Relaxed surfaces of PbGd8O13 (R-3m)

Miller indices refer to the conventional cell with roughly a = 3.7 Å, c = 79.4 Å. A slab's termination, or an adsorbate's site, needn't be the most stable one. Unless it was free, the lattice is the bulk crystal's, which may come from another functional.

A (0001) slab (16 Gd, 26 O and 2 Pb atoms), relaxed in r2SCAN with the first 24 atoms held:
44
Lattice="3.7227 0 0 0 6.4478 0 0 0 40.3187" pbc="T T F"
O 0 0 13.599
O 1.861 3.224 13.599
Gd 1.861 1.075 14.228
Gd 0 4.299 14.228
O 0 2.149 15.694
O 1.861 5.373 15.694
Gd 0 0 17.16
Gd 1.861 3.224 17.16
O 1.861 1.075 17.79
O 0 4.299 17.79
O 0 0 19.504
O 1.861 3.224 19.504
Gd 1.861 1.075 20.138
Gd 0 4.299 20.138
O 0 2.149 21.577
O 1.861 5.373 21.577
Pb 0 0 23.114
Pb 1.861 3.224 23.114
O 1.861 1.075 24.651
O 0 4.299 24.651
Gd 0 2.149 26.09
Gd 1.861 5.373 26.09
O 0 0 26.723
O 1.861 3.224 26.723
O 0 0 7.675
O 1.861 3.224 7.675
Gd 1.861 1.075 8.315
Gd 0 4.299 8.315
O 0 2.15 9.794
O 1.861 5.374 9.794
Gd 0 0.001 11.252
Gd 1.861 3.225 11.252
O 1.861 1.075 11.881
O 0 4.299 11.881
O 0 2.149 28.436
O 1.861 5.373 28.436
Gd 1.861 3.223 29.067
Gd 0 6.447 29.067
O 1.861 1.075 30.526
O 0 4.299 30.526
Gd 0 2.149 32.006
Gd 1.861 5.373 32.006
O 0 0 32.646
O 1.861 3.224 32.646
